Relaxed structures: F-43m ZnSe(110) on Cmcm InPO4(112)

5 cells of ZnSe(110) on 2 of InPO4(112), with [1-1-1] along [1-10]; the film is strained by −0.7% and −4.7% in the plane and +1.7% along its normal. The learned potential PET-MAD placed the film on the substrate, for up to three pairs of terminations. DFT then relaxed up to 6 Å on each side of the interface, with the rest of the substrate held and the rest of the film rigid, and the same atoms of each slab alone.

The interface (28 In, 112 O, 28 P, 50 Se and 50 Zn atoms), relaxed in r2SCAN+rVV10:
268
Lattice="-9.5663 0 0 3.6287 -11.1517 0 0 0 51.84" pbc="T T F"
O -6.895 -5.247 6.644
O -2.112 -5.247 6.644
O -5.147 -3.308 6.593
O -0.363 -3.308 6.593
O -2.489 -8.832 7.198
O 2.294 -8.832 7.198
O -5.228 -0.039 7.233
O -0.445 -0.039 7.233
P -6.338 -3.95 7.326
P -1.555 -3.95 7.326
O -7.332 -2.8 7.503
O -2.549 -2.8 7.503
In -4.27 -1.773 7.731
In 0.513 -1.773 7.731
In -6.694 -6.963 7.804
In -1.911 -6.963 7.804
P -2.344 -10.122 8.071
P 2.439 -10.122 8.071
O -3.726 -10.692 8.457
O 1.057 -10.692 8.457
O -4.808 -7.275 8.638
O -0.025 -7.275 8.638
O -5.812 -4.461 8.68
O -1.029 -4.461 8.68
O -6.387 -9.691 9.342
O -1.604 -9.691 9.342
O -2.74 -6.623 9.744
O 2.043 -6.623 9.744
O -9.086 -1.322 9.844
O -4.303 -1.322 9.844
P -4.233 -7.034 10.039
P 0.55 -7.034 10.039
O -8.254 -3.622 10.12
O -3.471 -3.622 10.12
In -4.735 -10.408 10.341
In 0.048 -10.408 10.341
In -6.583 -4.807 10.546
In -1.8 -4.807 10.546
O -4.25 -8.32 10.908
O 0.533 -8.32 10.908
O -4.847 -5.942 10.877
O -0.064 -5.942 10.877
P -4.173 -2.518 10.865
P 0.61 -2.518 10.865
O -5.618 -2.959 11.239
O -0.835 -2.959 11.239
O -3.089 -10.986 11.462
O 1.695 -10.986 11.462
O -8.293 -2.02 12.128
O -3.51 -2.02 12.128
O -5.754 -10.097 12.419
O -0.971 -10.097 12.419
O -7.178 -4.729 12.579
O -2.395 -4.729 12.579
P -2.434 -10.534 12.754
P 2.349 -10.534 12.754
O -6.479 -7.103 12.772
O -1.695 -7.103 12.772
In -4.783 -8.252 13.142
In 0 -8.252 13.142
In -6.598 -2.676 13.142
In -1.814 -2.676 13.142
O -3.088 -9.402 13.512
O 1.695 -9.402 13.512
P -7.132 -5.97 13.529
P -2.349 -5.97 13.529
O -6.017 -0.623 13.705
O -1.234 -0.623 13.705
O -3.813 -6.407 13.864
O 0.971 -6.407 13.864
O -4.902 -3.332 14.155
O -0.119 -3.332 14.155
O -6.479 -5.533 14.82
O -1.695 -5.533 14.82
O -7.568 -2.458 15.111
O -2.785 -2.458 15.111
O -5.363 -8.242 15.271
O -0.58 -8.242 15.271
P -4.249 -2.895 15.446
P 0.534 -2.895 15.446
O -4.664 -10.616 15.464
O 0.119 -10.616 15.464
In -4.783 -6.189 15.834
In 0 -6.189 15.834
In -6.598 -0.613 15.834
In -1.814 -0.613 15.834
P -5.318 -9.483 16.221
P -0.535 -9.483 16.221
O -4.902 -1.763 16.204
O -0.119 -1.763 16.204
O -4.203 -4.136 16.397
O 0.58 -4.136 16.397
O -1.998 -9.92 16.556
O 2.785 -9.92 16.556
O -3.088 -6.845 16.848
O 1.695 -6.845 16.848
O -4.664 -9.046 17.512
O 0.119 -9.046 17.512
O -5.754 -5.971 17.803
O -0.971 -5.971 17.803
O -7.178 -0.603 17.963
O -2.395 -0.603 17.963
P -7.217 -6.408 18.138
P -2.434 -6.408 18.138
O -6.479 -2.977 18.156
O -1.695 -2.977 18.156
In -2.969 -9.702 18.526
In 1.814 -9.702 18.526
In -4.783 -4.126 18.526
In 0 -4.126 18.526
O -3.088 -5.275 18.896
O 1.695 -5.275 18.896
P -7.132 -1.844 18.914
P -2.349 -1.844 18.914
O -2.389 -7.649 19.089
O 2.395 -7.649 19.089
O -8.596 -2.281 19.248
O -3.813 -2.281 19.248
O -6.057 -10.358 19.54
O -1.273 -10.358 19.54
O -6.475 -1.42 20.209
O -1.714 -1.391 20.212
O 0.861 -9.458 20.462
O -3.956 -9.41 20.472
O -0.597 -4.038 20.703
P -5.4 -9.885 20.812
P -0.597 -9.91 20.821
O 0.077 -6.389 20.807
O -5.255 -4.122 20.786
O -4.691 -6.527 20.973
In 1.841 -7.532 21.106
In -0.014 -1.997 21.214
In -2.954 -7.637 21.274
In -4.776 -2.021 21.261
O -1.256 -8.763 21.546
O -6.122 -8.823 21.608
P -0.6 -5.309 21.609
O -5.284 -11.141 21.745
P -5.29 -5.362 21.747
O -0.508 -11.144 21.785
O -2.08 -5.732 21.915
O -6.781 -5.743 22.056
O -7.968 -2.729 22.238
O -3.107 -2.695 22.343
O 1.107 -7.548 22.99
O -0.073 -4.962 23.01
O -4.645 -5.05 23.093
O -5.856 -1.752 23.159
O -1.018 -1.582 23.169
O -2.789 -10.135 23.458
O -3.199 -7.646 23.484
P -7.244 -2.374 23.527
P -2.399 -2.208 23.594
In -5.878 -10.92 23.779
In -1.081 -11.103 23.99
In -2.812 -5.514 23.975
In 1.66 -5.537 24.003
O 2.106 -9.595 24.108
P 1.054 -8.514 24.2
O -0.323 -9.13 24.313
P -3.353 -8.994 24.316
O -6.979 -3.684 24.301
O -4.855 -9.29 24.413
O -8.063 -1.351 24.39
O -3.104 -1.147 24.418
O -2.169 -3.448 24.515
O 1.276 -7.332 25.266
O -2.7 -8.834 25.665
Se -2.582 -5.723 26.586
Se 0.62 -3.732 26.592
Zn -7.977 -1.557 26.632
Se -5.675 -1.072 26.551
Zn -1.752 -3.47 26.662
Se -5.619 -7.845 26.826
Se 0.762 -10.127 26.962
Zn -1.632 -9.837 26.977
Zn 1.624 -7.953 27.184
Zn -4.862 -5.761 27.385
Se -9.028 -0.165 28.573
Se -2.575 -2.336 28.673
Zn -4.954 -1.996 28.688
Zn -4.892 -8.944 28.799
Zn 1.3 -4.348 28.821
Zn -1.881 -0.017 28.817
Zn -1.697 -6.721 28.922
Se 0.668 -6.653 28.936
Se -5.822 -4.277 28.902
Se -2.491 -8.929 29.001
Se -2.577 -5.551 30.843
Zn -4.996 -5.514 30.848
Zn -1.851 -3.262 30.818
Se -5.865 -1.135 30.806
Zn -8.296 -0.997 30.766
Se 0.889 -10.103 30.851
Zn -1.513 -10.012 30.913
Se -5.649 -7.833 30.853
Zn 1.518 -7.791 30.896
Se 0.557 -3.304 30.87
Zn 1.658 -11.091 32.879
Zn -4.807 -8.861 32.879
Se -2.4 -8.925 32.879
Se 0.701 -6.695 32.879
Zn -1.706 -6.631 32.879
Se -5.765 -4.465 32.879
Zn 1.394 -4.4 32.879
Zn -5.071 -2.17 32.879
Se -2.664 -2.234 32.879
Se -9.129 -0.004 32.879
Zn -1.575 -9.976 34.91
Se 0.833 -10.04 34.909
Se -5.633 -7.81 34.909
Zn 1.526 -7.746 34.91
Se -2.532 -5.58 34.909
Zn -4.939 -5.516 34.91
Zn -1.838 -3.285 34.91
Se 0.569 -3.349 34.909
Zn -8.304 -1.055 34.91
Se -5.897 -1.119 34.909
Zn 1.658 -11.091 36.94
Zn -4.807 -8.861 36.94
Se -2.4 -8.925 36.939
Se 0.701 -6.695 36.939
Zn -1.706 -6.631 36.94
Se -5.765 -4.465 36.939
Zn 1.394 -4.4 36.94
Zn -5.071 -2.17 36.94
Se -2.664 -2.234 36.939
Se -9.129 -0.004 36.939
Zn -1.575 -9.976 38.97
Se 0.833 -10.04 38.969
Se -5.633 -7.81 38.969
Zn 1.526 -7.746 38.97
Se -2.532 -5.58 38.969
Zn -4.939 -5.516 38.97
Zn -1.838 -3.285 38.97
Se 0.569 -3.349 38.969
Zn -8.304 -1.055 38.97
Se -5.897 -1.119 38.969
Zn 1.67 -11.101 40.965
Zn -4.795 -8.871 40.965
Se -2.383 -8.942 41.022
Se 0.717 -6.711 41.022
Zn -1.694 -6.641 40.965
Se -5.748 -4.481 41.022
Zn 1.406 -4.41 40.965
Se -2.647 -2.251 41.022
Zn -5.059 -2.18 40.965
Se -9.113 -0.02 41.022
Se 0.829 -10.035 42.985
Se -5.637 -7.805 42.985
Se -2.536 -5.575 42.985
Se 0.565 -3.344 42.985
Se -5.901 -1.114 42.985
Zn -1.591 -9.959 43.124
Zn 1.51 -7.729 43.124
Zn -4.955 -5.499 43.124
Zn -1.855 -3.268 43.124
Zn -8.32 -1.038 43.124
Zn -4.55 -9.19 44.569
Zn -1.449 -6.959 44.569
Zn -7.915 -4.729 44.569
Zn -4.814 -2.498 44.569
Zn -1.713 -0.268 44.569
Se -2.309 -9.032 45.244
Se 0.792 -6.802 45.244
Se -5.673 -4.571 45.244
Se -2.573 -2.341 45.244
Se -9.038 -0.111 45.244

The strained slab of F-43m ZnSe(110) alone (50 Se and 50 Zn atoms), relaxed in r2SCAN+rVV10:
100
Lattice="-9.5663 0 0 3.6287 -11.1517 0 0 0 32" pbc="T T F"
Se 0.907 -10.117 6.679
Se -5.558 -7.887 6.679
Se -2.456 -5.657 6.679
Se 0.643 -3.427 6.68
Se -5.822 -1.196 6.679
Zn -1.334 -10.275 7.355
Zn 1.767 -8.044 7.356
Zn -4.698 -5.814 7.355
Zn -1.598 -3.584 7.355
Zn -8.063 -1.355 7.356
Zn 1.625 -11.044 8.8
Zn -4.841 -8.814 8.8
Zn -1.74 -6.584 8.8
Zn 1.361 -4.353 8.801
Zn -5.104 -2.123 8.8
Se -5.522 -11.121 8.94
Se -2.421 -8.891 8.939
Se 0.679 -6.66 8.939
Se -5.786 -4.429 8.939
Se -2.684 -2.199 8.939
Se 0.832 -10.025 10.904
Se -5.633 -7.795 10.904
Se -2.533 -5.565 10.904
Se 0.567 -3.335 10.904
Se -5.898 -1.105 10.904
Zn -1.58 -9.955 10.959
Zn 1.521 -7.724 10.959
Zn -4.944 -5.494 10.959
Zn -1.844 -3.264 10.959
Zn -8.309 -1.034 10.96
Se -5.52 -11.122 12.956
Zn 1.639 -11.058 12.957
Se -2.419 -8.892 12.956
Zn -4.827 -8.828 12.957
Se 0.682 -6.661 12.956
Zn -1.726 -6.597 12.957
Se -5.784 -4.431 12.956
Zn 1.375 -4.367 12.957
Se -2.683 -2.201 12.956
Zn -5.09 -2.137 12.957
Se 0.813 -10.007 14.986
Zn -1.594 -9.943 14.987
Se -5.652 -7.777 14.986
Zn 1.507 -7.713 14.987
Zn -4.958 -5.482 14.987
Se -2.551 -5.546 14.986
Zn -1.858 -3.252 14.987
Se 0.55 -3.316 14.986
Se -5.916 -1.086 14.986
Zn -8.323 -1.022 14.987
Se -5.52 -11.122 17.016
Zn 1.639 -11.058 17.017
Se -2.419 -8.892 17.016
Zn -4.827 -8.828 17.017
Se 0.682 -6.661 17.016
Zn -1.726 -6.597 17.017
Se -5.784 -4.431 17.016
Zn 1.375 -4.367 17.017
Se -2.683 -2.201 17.016
Zn -5.09 -2.137 17.017
Se 0.813 -10.007 19.047
Zn -1.594 -9.943 19.047
Se -5.652 -7.777 19.047
Zn 1.507 -7.713 19.047
Zn -4.958 -5.482 19.047
Se -2.551 -5.546 19.047
Zn -1.858 -3.252 19.047
Se 0.55 -3.316 19.047
Se -5.916 -1.086 19.047
Zn -8.323 -1.022 19.047
Zn 1.651 -11.068 21.042
Zn -4.814 -8.838 21.042
Zn -1.714 -6.607 21.042
Zn 1.387 -4.377 21.042
Zn -5.078 -2.147 21.042
Se -5.503 -11.139 21.099
Se -2.403 -8.908 21.099
Se 0.698 -6.678 21.099
Se -5.767 -4.447 21.099
Se -2.667 -2.217 21.099
Se 0.809 -10.002 23.062
Se -5.656 -7.771 23.062
Se -2.555 -5.541 23.062
Se 0.545 -3.311 23.062
Se -5.92 -1.081 23.062
Zn -1.61 -9.926 23.201
Zn 1.491 -7.696 23.201
Zn -4.975 -5.465 23.201
Zn -1.874 -3.235 23.201
Zn -8.339 -1.005 23.201
Zn -4.569 -9.156 24.646
Zn -1.468 -6.926 24.646
Zn -7.934 -4.695 24.646
Zn -4.833 -2.465 24.646
Zn -1.732 -0.235 24.646
Se -2.328 -8.999 25.321
Se 0.773 -6.768 25.321
Se -5.693 -4.538 25.321
Se -2.592 -2.308 25.321
Se -9.057 -0.077 25.321
